Relaxed surfaces of BaSnLa5O2Al (P4/mmm)

Miller indices refer to the conventional cell with roughly a = 5.0 Å, c = 10.3 Å. A slab's termination, or an adsorbate's site, needn't be the most stable one. Unless it was free, the lattice is the bulk crystal's, which may come from another functional.

A (001) slab with BaSn beyond the crystal's formula (AlBa2La5O2Sn2), relaxed in r2SCAN+rVV10:
12
Lattice="5.047 0 0 0 5.047 0 0 0 26.1371" pbc="T T F"
Ba 2.524 2.524 7.539
Sn 0 0 8.318
La 2.524 0 10.545
La 0 2.524 10.545
O 2.524 2.524 10.478
Al 0 0 13.069
La 2.524 2.524 13.069
La 2.524 0 15.592
La 0 2.524 15.592
O 2.524 2.524 15.659
Sn 0 0 17.819
Ba 2.524 2.524 18.598

A (001) slab with Ba2 beyond the crystal's formula (Al2Ba4La10O4Sn2), relaxed in r2SCAN+rVV10:
22
Lattice="5.047 0 0 0 10.0941 0 0 0 26.1371" pbc="T T F"
Ba 2.524 2.643 7.693
Ba 2.524 7.451 7.693
Sn 0 5.047 8.356
O 2.524 2.507 10.464
O 2.524 7.587 10.464
La 2.524 0 10.644
La 0 2.515 10.655
La 2.524 5.047 10.655
La 0 7.579 10.655
Al 0 0 13.032
La 2.524 2.524 13.069
Al 0 5.047 13.105
La 2.524 7.571 13.069
La 2.524 0 15.482
La 0 2.532 15.482
La 2.524 5.047 15.494
La 0 7.562 15.482
O 2.524 2.54 15.673
O 2.524 7.554 15.673
Sn 0 0 17.782
Ba 2.524 2.404 18.444
Ba 2.524 7.69 18.444
